Relaxed structures: R-3m RbTmS2(10-14) on Pm-3m BaSnO3(110)

2 cells of RbTmS2(10-14) on 3 of BaSnO3(110), with [1-210] along [001]; the film is strained by +3.5% and −1.6% in the plane and +0.1% along its normal. The learned potential PET-MAD placed the film on the substrate, for up to three pairs of terminations. DFT then relaxed up to 6 Å on each side of the interface, with the rest of the substrate held and the rest of the film rigid, and the same atoms of each slab alone.

The interface (21 Ba, 63 O, 14 Rb, 28 S, 21 Sn and 14 Tm atoms), relaxed in r2SCAN+rVV10:
161
Lattice="4.1233 0 0 0 17.4936 0 0 0 53.76" pbc="T T F"
O 2.063 4.47 6.681
O 2.063 10.302 6.681
O 2.063 16.133 6.681
Ba 0.001 5.684 7.69
Ba 0.001 11.515 7.69
Ba 0.001 17.346 7.69
O 0.001 2.621 7.834
O 0.001 8.452 7.834
O 0.001 14.284 7.834
Sn 2.063 2.974 7.931
Sn 2.063 8.805 7.931
Sn 2.063 14.636 7.931
O 2.062 1.304 9.129
O 2.062 7.136 9.129
O 2.062 12.967 9.129
O 2.058 4.23 9.502
O 2.058 10.061 9.502
O 2.058 15.892 9.502
O 4.123 0.017 10.761
Ba 4.121 2.889 10.812
Sn 2.061 5.826 10.765
O 4.123 5.848 10.761
Ba 4.121 8.72 10.812
Sn 2.061 11.657 10.765
O 4.123 11.679 10.761
Ba 4.121 14.551 10.812
Sn 2.061 17.488 10.765
O 2.062 1.458 12.234
O 2.062 4.373 12.234
O 2.062 7.289 12.234
O 2.062 10.205 12.234
O 2.062 13.12 12.234
O 2.062 16.036 12.234
Ba 0 0 13.692
O 0 2.916 13.692
Sn 2.062 2.916 13.692
Ba 0 5.831 13.692
O 0 8.747 13.692
Sn 2.062 8.747 13.692
Ba 0 11.662 13.692
O 0 14.578 13.692
Sn 2.062 14.578 13.692
O 2.062 1.458 15.149
O 2.062 4.373 15.149
O 2.062 7.289 15.149
O 2.062 10.205 15.149
O 2.062 13.12 15.149
O 2.062 16.036 15.149
O 0 0 16.607
Sn 2.062 0 16.607
Ba 0 2.916 16.607
O 0 5.831 16.607
Sn 2.062 5.831 16.607
Ba 0 8.747 16.607
O 0 11.662 16.607
Sn 2.062 11.662 16.607
Ba 0 14.578 16.607
O 2.062 1.458 18.065
O 2.062 4.373 18.065
O 2.062 7.289 18.065
O 2.062 10.205 18.065
O 2.062 13.12 18.065
O 2.062 16.036 18.065
Ba 0 0 19.523
O 0 2.916 19.523
Sn 2.062 2.916 19.523
Ba 0 5.831 19.523
O 0 8.747 19.523
Sn 2.062 8.747 19.523
Ba 0 11.662 19.523
O 0 14.578 19.523
Sn 2.062 14.578 19.523
O 2.062 1.458 20.981
O 2.062 4.373 20.981
O 2.062 7.289 20.981
O 2.062 10.205 20.981
O 2.062 13.12 20.981
O 2.062 16.036 20.981
O 0 0.042 22.443
Ba 0 2.896 22.447
O 0 5.817 22.436
Sn 2.062 5.833 22.443
Ba 0 8.751 22.401
Sn 2.062 11.632 22.428
O 0 11.703 22.38
Ba 0 14.553 22.354
Sn 2.062 0.023 22.484
O 2.062 10.06 23.675
O 2.062 4.264 23.785
O 2.062 16.004 23.829
O 2.062 12.907 24.028
O 2.062 7.14 24.059
O 2.062 1.335 24.176
O 0 8.644 25.137
O 0 14.4 25.125
Sn 2.062 14.517 25.162
Sn 2.062 8.825 25.256
Sn 2.062 3.038 25.373
Ba 0 5.836 25.418
O 0 2.691 25.49
Ba 0 11.577 25.623
Ba 0 17.222 25.673
O 2.062 10.332 26.485
O 2.061 4.569 26.665
O 2.061 15.63 26.735
S 4.12 7.272 28.193
Tm 2.06 5.503 28.719
S 4.122 12.989 28.838
Tm 2.061 14.936 28.812
S 4.122 16.691 28.835
Rb 2.061 1.567 29.02
Rb 2.055 10.025 29.029
S 4.122 3.861 29.214
S 2.06 5.95 31.456
S 2.061 14.701 31.542
Rb 4.122 8.468 31.746
Tm 4.122 12.947 31.728
Tm 4.122 4.165 31.829
Rb 4.123 17.27 31.924
S 2.061 11.116 32.039
S 2.061 2.355 32.108
S 4.123 4.331 34.495
S 4.123 13.078 34.495
Tm 2.06 2.449 34.749
Tm 2.06 11.196 34.749
Rb 2.061 6.82 34.752
Rb 2.061 15.567 34.752
S 4.12 0.565 35.008
S 4.12 9.312 35.008
S 2.061 2.575 37.447
S 2.061 11.322 37.447
Tm 4.122 0.693 37.701
Rb 4.122 5.064 37.704
Tm 4.122 9.44 37.701
Rb 4.122 13.811 37.704
S 2.059 7.556 37.96
S 2.059 16.302 37.96
S 4.123 0.819 40.399
S 4.123 9.566 40.399
Rb 2.061 3.308 40.657
Tm 2.06 7.684 40.653
Rb 2.061 12.055 40.657
Tm 2.06 16.431 40.653
S 4.12 5.8 40.912
S 4.12 14.547 40.912
S 2.06 7.746 43.432
S 2.06 16.493 43.432
Rb 4.123 1.495 43.677
Tm 4.121 5.935 43.667
Rb 4.123 10.242 43.677
Tm 4.121 14.682 43.667
S 2.057 4.058 43.798
S 2.057 12.804 43.798
Tm 2.058 3.979 46.429
S 4.121 5.868 46.424
Tm 2.058 12.725 46.429
S 4.121 14.615 46.424
S 4.12 2.29 46.873
Rb 2.063 8.42 46.921
S 4.12 11.037 46.873
Rb 2.063 17.166 46.921

The strained slab of R-3m RbTmS2(10-14) alone (14 Rb, 28 S and 14 Tm atoms), relaxed in r2SCAN+rVV10:
56
Lattice="4.1233 0 0 0 17.4936 0 0 0 32" pbc="T T F"
Rb 2.062 1.595 6.844
Rb 2.062 10.342 6.846
S 0 7.672 6.925
S 0 16.419 6.924
S 0 4.169 7.377
Tm 2.062 6.018 7.38
S 0.001 12.916 7.377
Tm 2.062 14.765 7.38
S 2.062 5.949 9.948
S 2.062 14.696 9.948
Tm 0 4.109 10.089
Rb 0 8.549 10.078
Tm 0.001 12.856 10.089
Rb 0.002 17.296 10.078
S 2.062 2.333 10.323
S 2.062 11.08 10.323
S 0 4.265 12.793
S 0 13.011 12.793
Tm 2.061 2.383 13.046
Rb 2.062 6.754 13.05
Tm 2.061 11.13 13.046
Rb 2.062 15.501 13.05
S 4.121 0.498 13.305
S 4.121 9.245 13.305
S 2.062 2.509 15.745
S 2.062 11.256 15.745
Tm 4.123 0.627 15.999
Rb 0 4.998 16.002
Tm 4.123 9.374 15.999
Rb 0 13.745 16.002
S 2.06 7.489 16.258
S 2.06 16.236 16.258
S 0 0.753 18.697
S 0 9.5 18.697
Rb 2.062 3.242 18.954
Tm 2.061 7.618 18.951
Rb 2.062 11.989 18.954
Tm 2.061 16.364 18.951
S 4.121 5.733 19.21
S 4.121 14.48 19.21
S 2.061 7.68 21.73
S 2.061 16.427 21.73
Rb 0 1.429 21.975
Tm 4.122 5.869 21.965
Rb 0 10.176 21.975
Tm 4.122 14.615 21.965
S 2.058 3.991 22.096
S 2.058 12.738 22.096
Tm 2.059 3.912 24.727
S 4.122 5.802 24.721
Tm 2.059 12.659 24.727
S 4.122 14.548 24.721
S 4.121 2.224 25.17
Rb 2.063 8.353 25.219
S 4.121 10.971 25.17
Rb 2.063 17.1 25.219
